Relaxed structures: CdPSe3 on BiOBr

In the stack, the two sheets are strained by up to about 3% to share a cell.

The stack (Bi30Br30Cd12O30P12Se36), relaxed in r2SCAN+rVV10:
150
Lattice="11.4991 0 0 0 19.5317 0 0 0 26.7953" pbc="T T F"
Br 1.916 0 6.98
Br 5.749 0 6.98
Br 9.583 0 6.98
Br 1.917 3.904 6.981
Br 5.749 3.905 6.981
Br 9.583 3.905 6.981
Br 1.916 7.813 6.98
Br 5.749 7.813 6.98
Br 9.583 7.813 6.98
Br 1.916 11.719 6.981
Br 5.749 11.719 6.981
Br 9.583 11.719 6.981
Br 1.916 15.626 6.981
Br 5.749 15.626 6.981
Br 9.583 15.626 6.981
Bi 0 1.954 8.583
Bi 3.833 1.954 8.583
Bi 7.666 1.954 8.583
Bi 0 5.861 8.585
Bi 3.833 5.861 8.585
Bi 7.666 5.86 8.585
Bi 0 9.764 8.586
Bi 3.833 9.764 8.586
Bi 7.666 9.764 8.585
Bi 0 13.671 8.582
Bi 3.833 13.671 8.582
Bi 7.666 13.671 8.583
Bi 0 17.579 8.584
Bi 3.833 17.579 8.584
Bi 7.666 17.579 8.584
O 0 0.002 9.837
O 3.833 0.002 9.837
O 7.666 0.002 9.837
O 0 3.906 9.839
O 3.833 3.906 9.839
O 7.666 3.906 9.838
O 0 7.812 9.836
O 3.832 7.812 9.836
O 7.666 7.812 9.836
O 0 11.72 9.838
O 3.833 11.72 9.838
O 7.666 11.72 9.838
O 0 15.624 9.837
O 3.832 15.623 9.836
O 7.666 15.623 9.836
O 1.917 1.954 9.862
O 5.75 1.954 9.861
O 9.584 1.954 9.861
O 1.916 5.858 9.862
O 5.749 5.858 9.861
O 9.583 5.858 9.861
O 1.916 9.767 9.862
O 5.75 9.767 9.861
O 9.582 9.767 9.861
O 1.917 13.672 9.862
O 5.75 13.671 9.861
O 9.583 13.672 9.861
O 1.916 17.579 9.86
O 5.749 17.579 9.859
O 9.582 17.579 9.859
Bi 1.917 0.002 11.112
Bi 5.75 0.002 11.113
Bi 9.583 0.002 11.113
Bi 1.915 3.907 11.115
Bi 5.749 3.906 11.115
Bi 9.582 3.906 11.116
Bi 1.918 7.813 11.117
Bi 5.751 7.812 11.117
Bi 9.584 7.812 11.118
Bi 1.916 11.719 11.115
Bi 5.749 11.719 11.115
Bi 9.581 11.719 11.115
Bi 1.916 15.623 11.112
Bi 5.75 15.624 11.112
Bi 9.583 15.624 11.112
Br 0.003 1.956 12.728
Br 3.84 1.957 12.725
Br 7.671 1.958 12.723
Br 3.833 5.869 12.719
Br 7.664 5.87 12.713
Br 11.496 5.867 12.721
Br 3.831 9.756 12.713
Br 7.664 9.757 12.719
Br 11.495 9.755 12.713
Br 0.004 13.669 12.728
Br 3.839 13.668 12.726
Br 7.671 13.667 12.721
Br 3.828 17.58 12.688
Br 7.658 17.577 12.688
Br 11.489 17.582 12.692
Se 9.782 1.238 16.245
Se 6.131 7.69 16.245
Se 2.261 7.847 16.235
Se 9.783 7.753 16.241
Se 8.014 11.105 16.244
Se 2.259 14.36 16.245
Se 6.128 1.173 16.253
Se 2.257 1.328 16.254
Se 0.388 4.434 16.253
Se 4.037 4.493 16.261
Se 8.014 4.579 16.258
Se 0.388 10.958 16.262
Se 4.038 11.019 16.267
Se 6.128 14.204 16.257
Se 9.782 14.268 16.251
Se 0.389 17.459 16.277
Se 4.04 17.521 16.287
Se 8.017 17.605 16.278
P 7.975 0.172 16.897
P 2.226 3.422 16.894
P 7.976 6.68 16.884
P 2.228 9.939 16.89
P 7.975 13.197 16.891
P 2.229 16.446 16.906
Cd 0.313 0.172 17.968
Cd 6.062 3.424 17.966
Cd 0.314 6.681 17.962
Cd 6.064 9.938 17.964
Cd 0.314 13.195 17.966
Cd 6.062 16.445 17.971
Cd 4.138 0.17 18.081
Cd 9.888 3.423 18.077
Cd 4.138 6.679 18.075
Cd 9.887 9.936 18.075
Cd 4.137 13.192 18.078
Cd 9.888 16.444 18.082
P 7.977 6.68 19.144
P 2.228 9.935 19.148
P 7.977 13.191 19.148
P 7.977 0.17 19.152
P 2.227 3.422 19.15
P 2.228 16.443 19.158
Se 7.94 2.264 19.79
Se 0.418 2.353 19.784
Se 4.07 2.414 19.786
Se 2.191 5.517 19.788
Se 6.169 5.61 19.781
Se 9.819 5.673 19.782
Se 7.941 8.773 19.786
Se 0.418 8.862 19.779
Se 4.07 8.922 19.782
Se 2.191 12.026 19.792
Se 6.169 12.118 19.782
Se 9.819 12.181 19.782
Se 7.94 15.282 19.793
Se 0.417 15.371 19.786
Se 4.07 15.431 19.79
Se 2.191 18.537 19.795
Se 6.169 18.631 19.787
Se 9.82 18.695 19.787
